Relaxed structures from a DFT study of Zr on Ge's site in Ge4Se3S (P-1)

They can include metastable forms and reference structures, such as a clean host or a free molecule. Learned potentials proposed many of the starting structures, and made any amorphous part.

A periodic cell (Ge31S8Se24Zr, charge +1, net moment 1 μB), relaxed in DD-RSH-CAM:
64
Lattice="-11.7588 0.0165 -0.0215 3.5389 -2.9523 -10.8487 -3.7098 -11.5476 0.0072" pbc="T T T"
Ge -3.578 -10.461 -9.64
Ge -5.945 -13.381 -9.513
Ge -1.114 -7.681 -9.522
Ge -6.993 -7.576 -9.536
Ge -11.755 -13.417 -9.396
Ge -9.324 -10.542 -9.407
Ge 1.374 -4.835 -9.376
Ge -4.534 -4.726 -9.394
Se -3.632 -7.948 -9.283
Se -6.065 -10.855 -9.237
Se -9.492 -7.998 -9.22
Se -1.145 -5.161 -9.181
Se -2.477 -13.82 -9.126
Se -8.415 -13.748 -9.082
Se -0.112 -10.918 -9.124
Se -7.061 -5.047 -9.149
S -3.163 -10.814 -7.238
S -8.898 -10.823 -7.027
Se -0.693 -8.072 -6.955
Se -6.553 -7.928 -7.022
S -10.003 -5.176 -7.033
S -4.046 -5.131 -7.042
Se -1.676 -2.201 -6.958
Ge -2.969 -13.148 -6.765
Ge -0.836 -10.558 -6.757
Se -7.695 -2.154 -6.832
Ge -6.503 -10.457 -6.71
Ge -9.891 -7.603 -6.692
Ge -4.02 -7.549 -6.747
Ge -1.663 -4.78 -6.688
Ge -7.653 -4.758 -6.614
Ge -8.861 -13.192 -6.534
Zr -12.862 -12.557 -4.508
Ge -1.934 -7.09 -4.215
Ge -5.417 -3.983 -4.163
Ge -2.991 -1.26 -4.215
Ge -4.278 -9.809 -4.109
Ge -10.199 -9.671 -4.131
Ge -7.894 -6.914 -4.149
Ge 0.402 -4.007 -4.139
Se -10.211 -12.191 -3.954
Se -5.383 -6.515 -3.862
S -9.035 -3.507 -3.911
Se -4.078 -12.334 -3.808
S -1.883 -9.576 -3.781
S -7.817 -9.307 -3.815
Se -11.242 -6.543 -3.847
S -3.027 -3.635 -3.81
Se -9.329 -0.752 -1.772
Se -2.437 -6.565 -1.694
Se -8.362 -6.407 -1.663
Se -5.989 -3.556 -1.704
Se -3.488 -0.722 -1.725
Se -10.717 -9.374 -1.614
Se -4.846 -9.401 -1.639
Se -11.831 -3.635 -1.636
Ge -7.367 -9.735 -1.468
Ge -8.525 -3.847 -1.529
Ge -6.022 -1.039 -1.452
Ge -13.21 -9.796 -1.379
Ge -4.934 -6.872 -1.371
Ge -2.587 -4.02 -1.424
Ge -10.849 -6.835 -1.325
Ge -0.047 -1.133 -1.248

A periodic cell (Ge31S8Se24Zr, net moment 2 μB), relaxed in DD-RSH-CAM:
64
Lattice="-11.7588 0.0165 -0.0215 3.5389 -2.9523 -10.8487 -3.7098 -11.5476 0.0072" pbc="T T T"
Ge -3.561 -10.465 -9.601
Ge -5.924 -13.397 -9.505
Ge -1.104 -7.658 -9.508
Ge -6.985 -7.611 -9.538
Ge -11.739 -13.408 -9.4
Ge -9.351 -10.545 -9.396
Ge -4.506 -4.754 -9.403
Ge 1.386 -4.81 -9.395
Se -3.631 -7.948 -9.266
Se -6.061 -10.869 -9.245
Se -9.49 -8.001 -9.21
Se -7.035 -5.077 -9.181
Se -1.136 -5.123 -9.22
Se -8.399 -13.773 -9.099
Se -2.466 -13.796 -9.145
Se -0.119 -10.92 -9.045
S -3.182 -10.805 -7.212
S -8.883 -10.853 -7.026
Se -6.547 -7.958 -7.026
Se -0.721 -7.995 -6.97
S -9.976 -5.153 -7.047
S -4.022 -5.144 -7.045
Se -1.666 -2.206 -6.966
Se -7.675 -2.226 -6.85
Ge -2.949 -13.146 -6.776
Ge -6.485 -10.487 -6.721
Ge -9.945 -7.567 -6.69
Ge -4.011 -7.558 -6.731
Ge -7.601 -4.818 -6.654
Ge -1.628 -4.805 -6.716
Ge -8.841 -13.228 -6.556
Ge -0.844 -10.566 -6.639
Zr -12.833 -12.757 -4.583
Ge -10.224 -9.715 -4.157
Ge -7.913 -6.922 -4.154
Ge -11.285 -3.994 -4.17
Ge -2.979 -1.229 -4.222
Ge -4.325 -9.742 -4.094
Ge -2.024 -6.96 -4.133
Ge -5.423 -3.964 -4.138
Se -10.183 -12.25 -3.975
S -8.952 -3.673 -3.894
Se -4.059 -12.289 -3.845
S -1.97 -9.365 -3.751
S -7.839 -9.322 -3.818
Se -11.282 -6.565 -3.85
Se -5.394 -6.505 -3.849
S -3.029 -3.607 -3.791
Se -9.329 -0.716 -1.862
Se -11.813 -3.608 -1.654
Se -5.984 -3.575 -1.677
Se -3.485 -0.704 -1.727
Se -10.743 -9.398 -1.639
Se -4.883 -9.373 -1.614
Se -8.369 -6.457 -1.649
Se -2.479 -6.475 -1.623
Ge -7.402 -9.726 -1.463
Ge -8.531 -3.905 -1.505
Ge -6.027 -1.045 -1.468
Ge -13.24 -9.775 -1.402
Ge -2.584 -3.93 -1.405
Ge -10.864 -6.866 -1.341
Ge -4.975 -6.837 -1.343
Ge -0.018 -1.107 -1.305
